Relaxed structures: Fm-3m NaF(100) on Pm-3m RbHgF3(100)

2 cells of NaF(100) on 1 of RbHgF3(100), with [010] along [010]; the film is strained by −0.4% and −0.4% in the plane and +0.4% along its normal. The learned potential PET-MAD placed the film on the substrate, for up to three pairs of terminations. DFT then relaxed up to 6 Å on each side of the interface, with the rest of the substrate held and the rest of the film rigid, and the same atoms of each slab alone.

The interface (31 F, 5 Hg, 16 Na and 5 Rb atoms), relaxed in r2SCAN+rVV10:
57
Lattice="4.5295 0 0 0 4.5295 0 0 0 51.84" pbc="T T F"
F 2.248 2.269 6.53
Rb 4.517 4.524 6.952
Hg 2.257 2.265 8.748
F 4.523 2.247 8.869
F 2.243 4.528 8.867
F 2.265 2.267 11.021
Rb 4.523 4.522 11.115
F 2.265 0 13.282
F 0 2.265 13.282
Hg 2.265 2.265 13.282
Rb 0 0 15.546
F 2.265 2.265 15.546
F 2.265 0 17.811
F 0 2.265 17.811
Hg 2.265 2.265 17.811
Rb 0 0 20.076
F 2.265 2.265 20.076
F 2.265 0 22.341
F 0 2.265 22.341
Hg 2.265 2.265 22.341
F 2.241 2.261 24.603
Rb 0.003 4.49 24.647
Hg 2.257 2.212 26.841
F 4.521 2.19 26.84
F 2.254 4.476 26.842
F 2.253 2.188 29.211
Na 4.518 2.181 29.212
Na 2.252 4.454 29.213
F 4.516 4.446 29.333
F 4.516 2.18 31.54
F 2.251 4.447 31.54
Na 2.251 2.182 31.555
Na 4.516 4.444 31.554
F 2.249 2.179 33.84
Na 4.514 2.179 33.839
Na 2.249 4.444 33.838
F 4.514 4.443 33.845
Na 2.249 2.177 36.134
F 4.514 2.177 36.134
F 2.249 4.442 36.134
Na 4.514 4.442 36.134
F 2.249 2.177 38.415
Na 4.514 2.177 38.415
Na 2.249 4.442 38.415
F 4.514 4.442 38.415
Na 2.249 2.177 40.697
F 4.514 2.177 40.697
F 2.249 4.442 40.697
Na 4.514 4.442 40.697
F 2.255 2.181 42.987
Na 4.519 2.181 42.994
Na 2.255 4.446 42.994
F 4.52 4.446 42.987
Na 2.249 2.176 45.271
F 4.514 2.177 45.307
F 2.249 4.441 45.307
Na 4.513 4.441 45.271

The strained slab of Fm-3m NaF(100) alone (16 F and 16 Na atoms), relaxed in r2SCAN+rVV10:
32
Lattice="4.5295 0 0 0 4.5295 0 0 0 30.24" pbc="T T F"
F 2.248 2.172 7.096
Na 4.512 2.173 7.114
Na 2.248 4.437 7.114
F 4.512 4.437 7.099
Na 2.248 2.172 9.394
F 4.511 2.173 9.401
F 2.246 4.438 9.401
Na 4.51 4.438 9.399
F 2.245 2.174 11.694
Na 4.511 2.174 11.695
Na 2.244 4.438 11.695
F 4.509 4.438 11.695
Na 2.247 2.173 13.988
F 4.512 2.173 13.988
F 2.247 4.438 13.988
Na 4.512 4.438 13.988
F 2.247 2.173 16.269
Na 4.512 2.173 16.269
Na 2.247 4.438 16.269
F 4.512 4.438 16.269
Na 2.247 2.173 18.55
F 4.512 2.173 18.55
F 2.247 4.438 18.55
Na 4.512 4.438 18.55
F 2.253 2.177 20.841
Na 4.518 2.177 20.848
Na 2.253 4.442 20.848
F 4.518 4.442 20.841
Na 2.247 2.172 23.125
Na 4.512 4.437 23.125
F 4.513 2.173 23.16
F 2.248 4.438 23.16

The interface (31 F, 5 Hg, 16 Na and 5 Rb atoms), relaxed in r2SCAN+rVV10:
57
Lattice="4.5295 0 0 0 4.5295 0 0 0 51.84" pbc="T T F"
Hg 2.259 2.261 6.504
F 4.524 2.257 6.586
F 2.259 4.522 6.573
Rb 4.524 4.523 8.74
F 2.259 2.259 8.804
F 2.265 0 11.055
F 0 2.265 11.055
Hg 2.265 2.265 11.055
Rb 0 0 13.32
F 2.265 2.265 13.32
F 2.265 0 15.585
F 0 2.265 15.585
Hg 2.265 2.265 15.585
Rb 0 0 17.849
F 2.265 2.265 17.849
F 2.265 0 20.114
F 0 2.265 20.114
Hg 2.265 2.265 20.114
Rb 0.021 0.003 22.288
F 2.263 2.237 22.378
F 2.267 0.008 24.435
F 0.025 2.407 24.614
Hg 2.29 2.286 24.65
Rb 0.024 0.154 26.45
F 2.32 1.825 26.835
Na 2.428 1.554 29.105
F 0.159 1.454 29.225
F 2.45 3.813 29.28
Na 0.188 3.715 29.436
F 2.437 1.517 31.538
Na 0.172 1.487 31.562
F 0.178 3.755 31.626
Na 2.445 3.781 31.572
Na 2.445 1.503 33.85
F 0.18 1.5 33.87
Na 0.18 3.767 33.884
F 2.446 3.77 33.874
Na 0.185 1.503 36.164
F 2.45 1.503 36.164
F 0.185 3.768 36.164
Na 2.45 3.768 36.164
F 0.185 1.503 38.445
Na 2.45 1.503 38.445
Na 0.185 3.768 38.445
F 2.45 3.768 38.445
Na 0.185 1.503 40.726
F 2.45 1.503 40.726
F 0.185 3.768 40.726
Na 2.45 3.768 40.726
F 0.191 1.507 43.017
Na 2.455 1.507 43.023
Na 0.191 3.772 43.023
F 2.456 3.772 43.017
Na 0.185 1.502 45.301
F 2.45 1.503 45.336
F 0.185 3.768 45.336
Na 2.449 3.767 45.301
